Relaxed surfaces of Y4ZrRuRhN (C2)

Miller indices refer to the conventional cell with roughly a = 15.5 Å, b = 6.4 Å, c = 6.7 Å, beta = 95.6°. A slab's termination, or an adsorbate's site, needn't be the most stable one. Unless it was free, the lattice is the bulk crystal's, which may come from another functional.

A (100) slab (4 N, 4 Rh, 4 Ru, 16 Y and 4 Zr atoms), relaxed in PBEsol with the first 12 atoms held:
32
Lattice="6.3769 0 0 0 6.7298 0 0 0 28.8512" pbc="T T F"
Y 2.848 1.898 12.565
Y 3.51 5.245 12.573
N 4.78 3.194 13.021
N 1.592 6.572 13.029
Y 6.037 1.138 13.485
Y 0.321 4.521 13.477
Y 2.311 0.072 15.366
Rh 1.334 2.653 15.368
Y 4.075 3.444 15.383
Ru 5.065 6.022 15.401
Zr 5.965 1.148 16.883
Zr 0.391 4.513 16.883
Y 5.683 0.834 7.823
Rh 4.542 3.289 7.827
Ru 1.943 6.682 7.795
Y 0.803 4.206 7.854
Zr 2.797 1.835 9.169
Zr 3.575 5.25 9.176
Ru 1.846 3.701 10.635
Rh 4.563 0.354 10.688
Y 5.474 2.99 10.67
Y 0.921 6.33 10.668
Y 2.32 2.256 18.31
Y 4.08 5.616 18.303
Ru 5.089 2.963 18.476
Rh 1.319 6.333 18.508
Y 6.125 1.109 20.314
Y 0.258 4.466 20.308
N 1.752 2.448 20.588
N 4.653 5.836 20.598
Y 2.911 0.467 21.045
Y 3.496 3.829 21.007

A (110) slab (4 N, 4 Rh, 4 Ru, 16 Y and 4 Zr atoms), relaxed in PBEsol with the first 13 atoms held:
32
Lattice="6.7298 0 0 -0.7388 8.3487 0 0 0 26.1834" pbc="T T F"
N 1.319 0.526 10.827
Zr 5.991 4.546 11.189
Rh 4.131 2.786 11.483
Y 2.637 7.965 11.811
Y 1.55 2.411 12.385
Y 5.983 7.721 12.426
Rh 1.122 5.586 12.64
Y 3.702 5.215 13.544
N 3.933 7.649 13.771
Y 4.922 1.753 14.021
Ru 0.769 1.392 14.943
Y 1.877 7.599 15.11
Y 0.33 4.526 15.167
Y 3.72 7.841 7.713
N 4.511 1.606 8.128
Y 4.935 3.834 8.079
Y 2.502 1.754 9.227
Ru 0.675 3.89 9.19
Y 0.367 6.908 9.314
Y 5.988 1.385 9.887
Ru 4.51 6.605 10.057
Zr 2.656 4.864 10.456
Y 5.194 7.341 15.748
Ru 4.45 4.286 16.151
Zr 2.644 2.45 16.337
N 0.585 6.469 16.816
Zr 5.949 2.148 17.037
Rh 4.078 0.301 17.341
Y 2.554 5.607 17.739
Y 1.516 0.081 18.188
Y 6.077 5.227 18.246
Rh 1.165 3.199 18.329

A (30-1) slab (10 N, 10 Rh, 10 Ru, 40 Y and 10 Zr atoms), relaxed in PBEsol:
80
Lattice="6.3769 0 0 0 24.2543 0 0 0 24.8471" pbc="T T F"
Y 0.276 9.808 7.707
Y 2.81 22.044 7.665
Y 4.023 13.119 7.778
Y 5.581 0.923 7.85
Zr 2.63 2.668 8.18
Zr 0.532 14.797 8.181
Rh 1.428 12.404 8.257
Ru 1.752 0.328 8.375
Rh 1.42 17.172 8.485
Y 5.942 19.546 8.501
N 1.247 20.894 8.549
Y 5.442 4.5 8.612
Y 3.58 7.333 8.586
N 1.908 8.722 8.556
Y 4.136 16.646 8.571
Ru 1.663 4.858 8.711
Y 0.514 7.294 9.833
Y 2.693 10.416 9.812
Y 2.64 19.454 9.78
Y 0.519 22.558 9.901
Ru 5.108 14.47 9.986
Rh 4.495 2.339 10.092
Zr 6.098 12.063 10.194
N 4.747 18.228 10.199
Rh 4.234 21.76 10.174
N 4.823 6.077 10.267
Ru 5.339 9.653 10.256
Zr 3.439 24.205 10.265
Y 2.379 13.981 10.698
Y 0.844 1.893 10.752
Y 0.301 16.89 10.805
Y 2.944 4.741 10.905
Y 4.217 7.754 11.927
Y 3.482 16.966 11.927
Y 5.356 19.853 11.863
Y 6.121 4.819 11.981
Rh 1.445 11.947 12.322
Zr 0.573 9.531 12.424
N 1.624 15.591 12.36
Zr 2.626 21.658 12.424
Ru 1.779 24.043 12.375
N 1.624 3.471 12.487
Rh 1.445 7.116 12.525
Ru 1.779 19.274 12.472
Y 3.482 2.096 12.921
Y 4.217 11.309 12.92
Y 6.121 14.243 12.867
Y 5.356 23.464 12.984
Y 2.944 14.321 13.942
Y 0.301 2.172 14.042
Y 2.379 5.081 14.149
Y 0.844 17.169 14.095
N 4.747 0.835 14.648
Ru 5.339 9.409 14.591
N 4.823 12.985 14.58
Zr 3.439 19.112 14.582
Zr 6.098 7 14.653
Rh 4.234 21.557 14.673
Rh 4.495 16.724 14.755
Ru 5.108 4.592 14.862
Y 0.519 20.759 14.946
Y 2.693 8.646 15.036
Y 0.514 11.768 15.015
Y 2.64 23.863 15.067
Ru 1.663 14.204 16.136
Y 5.442 14.563 16.235
Y 4.136 2.417 16.276
N 1.908 10.341 16.291
Y 3.58 11.729 16.261
N 1.247 22.423 16.298
Y 5.942 23.77 16.346
Rh 1.42 1.891 16.362
Ru 1.752 18.734 16.472
Rh 1.428 6.659 16.59
Zr 0.532 4.265 16.666
Zr 2.63 16.395 16.667
Y 5.581 18.139 16.997
Y 4.023 5.943 17.069
Y 0.276 9.254 17.14
Y 2.81 21.273 17.182

A (11-1) slab (6 N, 6 Rh, 6 Ru, 24 Y and 6 Zr atoms), relaxed in PBEsol with the first 18 atoms held:
48
Lattice="8.3813 0 0 3.0192 8.7659 0 0 0 28.5837" pbc="T T F"
Y 9.006 6.971 11.92
Y 6.34 1.936 12.157
Rh 5.377 4.649 12.755
Zr 3.186 2.978 12.874
Ru 4.044 0.602 13.143
Y 0.883 0.634 13.418
Y 8.467 4.106 13.691
Y 6.476 6.872 14.166
N 7.381 1.988 14.286
N 8.896 6.359 14.293
Y 2.92 5.877 14.423
Y 9.323 8.626 14.864
Y 5.523 3.328 15.173
Rh 2.323 3.391 15.461
Zr 3.194 0.976 15.694
Ru 4.069 8.084 15.839
Y 8.413 2.009 16.427
Y 8.766 5.739 16.664
Y 6.876 7.053 7.767
Rh 2.864 0.83 8.352
Zr 3.789 7.995 8.497
Ru 4.628 5.794 8.81
Y 9.913 5.701 8.934
Y 6.028 0.37 9.198
Y 4.158 3.072 9.608
N 8.002 6.985 9.691
Y 8.929 2.137 9.908
N 6.453 2.529 9.876
Y 6.905 4.79 10.283
Y 6.099 8.322 10.692
Rh 11.233 8.435 10.947
Zr 3.78 5.997 11.23
Ru 1.643 4.302 11.257
Zr 5.614 6.752 17.341
Rh 7.81 8.425 17.33
Ru 6.521 4.345 17.656
Y 3.317 4.4 17.896
Y 10.894 7.947 18.29
N 8.323 1.435 18.716
Y 5.837 1.86 18.681
N 9.789 5.769 18.889
Y 2.216 0.933 18.997
Y 8.71 3.606 19.366
Y 7.872 6.999 19.638
Rh 4.769 7.038 19.784
Zr 5.568 4.705 20.105
Ru 3.605 3.171 20.298
Y 2.533 5.629 20.819

A (31-1) slab (6 N, 6 Rh, 6 Ru, 24 Y and 6 Zr atoms), relaxed in PBEsol with the first 18 atoms held:
48
Lattice="9.2712 0 0 2.1557 10.0472 0 0 0 25.9592" pbc="T T F"
Y 5.156 5.872 11.205
Y 10.369 9.796 11.2
Y 4.877 2.456 11.509
Y 8.806 6.518 12.006
Y 2.132 4.31 12.295
Zr 4.08 8.747 12.31
Rh 2.626 1.121 12.848
Rh 2.081 7.202 12.823
N 4.489 4.276 12.978
N 9.134 4.287 12.98
Ru 6.346 7.481 13.106
Ru 6.886 1.346 13.169
Y 6.852 4.244 13.64
Zr 7.075 9.856 13.639
Y 9.437 2.035 13.967
Y 4.133 6.102 14.456
Y 3.827 2.714 14.754
Y 10.041 8.836 14.76
Y 9.204 2.891 7.791
Y 2.087 9.458 8.062
Y 3.92 3.651 8.546
Y 6.406 1.304 8.733
Zr 8.388 5.867 8.845
N 8.824 1.265 9.308
Rh 6.561 4.116 9.283
N 4.263 1.549 9.422
Rh 9.183 8.203 9.379
Ru 1.274 4.437 9.483
Ru 3.997 8.409 9.74
Y 2.002 1.282 9.978
Zr 2.131 6.822 10.086
Y 6.678 9.115 10.313
Y 8.493 3.132 10.957
Y 9.77 5.437 14.994
Y 4.456 9.472 15.673
Zr 6.887 1.746 15.879
Y 6.984 7.27 15.98
Rh 4.949 0.15 16.253
Rh 7.635 4.19 16.481
N 4.735 7.052 16.544
Ru 9.073 0.419 16.551
N 9.392 7.314 16.647
Ru 2.364 4.438 16.678
Zr 0.644 2.675 17.119
Y 2.571 7.253 17.195
Y 5.002 4.937 17.435
Y 9.117 9.167 17.906
Y 9.147 5.669 18.158

A (111) slab (6 N, 6 Rh, 6 Ru, 24 Y and 6 Zr atoms), relaxed in PBEsol with the first 16 atoms held:
48
Lattice="8.3813 0 0 -1.8327 9.0883 0 0 0 27.9894" pbc="T T F"
Y 4.868 4.336 11.997
Y -0.978 6.576 12.146
N 7.273 4.146 12.458
N 6.363 8.682 12.469
Y 7.163 1.714 12.763
Y 1.312 3.954 12.951
Zr 2.176 7.154 13.271
Y 1.671 0.302 13.911
Rh 4.872 0.579 14.01
Ru 3.72 5.459 14.366
Y 5.276 7.822 14.494
Y 6.846 4.423 14.779
Rh -0.015 6.823 14.913
Ru 0.725 2.621 15.296
Y 3.886 2.89 15.363
Zr 1.574 5.104 15.992
Y 5.515 8.969 7.845
Y 1.252 2.629 7.923
N 1.112 0.135 8.146
N 0.599 4.703 8.499
Y -0.525 6.656 8.465
Y 3.541 0.131 8.621
Zr 4.667 3.189 8.934
Y 2.401 5.483 9.584
Rh 5.497 5.806 9.614
Ru 6.13 1.428 9.88
Y -0.747 3.849 10.175
Y 0.859 0.411 10.501
Rh 2.498 2.835 10.464
Ru 1.316 7.751 10.882
Y 4.472 7.998 11.055
Zr 3.992 1.128 11.616
Y 2.446 8.32 16.348
Y 6.788 1.479 16.529
N 5.728 3.596 16.945
N 4.851 8.132 16.856
Y 4.688 5.704 17.141
Y -1.115 8.005 17.252
Zr 1.657 2.048 17.604
Y -0.731 4.311 18.22
Rh 2.394 4.466 18.314
Ru 3.367 0.315 18.684
Y 4.695 2.777 18.909
Rh 7.87 1.651 19.083
Y 4.55 8.492 19.115
Y 1.339 6.775 19.451
Ru 6.977 6.885 19.675
Zr 1.22 0.098 20.156

A (311) slab (8 N, 8 Rh, 8 Ru, 32 Y and 8 Zr atoms), relaxed in PBEsol with the first 25 atoms held:
64
Lattice="9.2712 0 0 -3.2283 10.7266 0 0 0 28.5849" pbc="T T F"
Zr 4.345 5.583 11.873
Rh 4.236 2.894 12.476
Ru -0.769 2.642 12.784
N -0.969 9.936 12.913
N 3.675 9.936 12.925
Y 5.945 10.619 12.874
Y 1.393 9.275 12.953
Rh 2.052 6.511 13.092
Ru 6.312 6.216 13.35
Zr 6.236 3.57 13.957
Y -0.408 5.496 14.122
Y 2.925 1.144 14.309
Y 4.304 7.985 14.276
Y 3.253 4.787 14.881
Y -1.325 8.663 14.887
Y 6.576 0.417 15.038
Zr -0.041 2.367 15.202
Rh 5.893 10.405 15.806
Ru 0.887 10.153 16.114
N 3.916 6.72 16.243
Y 1.559 7.403 16.204
Y 6.278 6.059 16.283
N -0.711 6.72 16.254
Rh 6.937 3.295 16.422
Ru 1.926 3 16.68
Y 2.374 7.679 7.863
Y 6.306 0.427 8.375
Y 1.444 4.289 8.433
Y 5.962 6.837 8.615
Zr -0.677 8.844 8.61
Rh -0.712 6.307 9.129
Ru 3.479 5.858 9.446
N 6.651 2.174 9.585
Y 4.293 3.056 9.591
N 1.938 2.564 9.731
Rh 6.3 9.655 9.665
Y -0.237 1.71 9.755
Ru 1.414 9.418 9.877
Zr 1.286 6.776 10.663
Y 3.966 8.714 10.847
Y 2.619 0.437 10.919
Y 7.335 4.334 10.862
Y 6.278 1.144 11.634
Y -1.658 7.989 11.555
Y 1.685 3.631 11.832
Zr 1.844 0.372 17.291
Y 4.504 2.264 17.445
Y -0.065 4.772 17.614
Y 4.529 8.643 17.612
Y 8.017 1.499 18.256
Y 3.669 5.419 18.286
Y -1.046 7.922 18.336
Zr 1.58 9.794 18.562
Rh 1.581 7.093 19.011
N -0.586 3.349 19.324
Ru 5.725 7.106 19.419
N 4.561 3.306 19.519
Y 1.594 2.824 19.628
Rh 2.584 0.093 19.686
Y 6.607 4.294 19.69
Ru 3.594 10.336 19.995
Zr 3.444 7.912 20.513
Y 6.185 9.725 20.534
Y 4.676 1.536 20.781
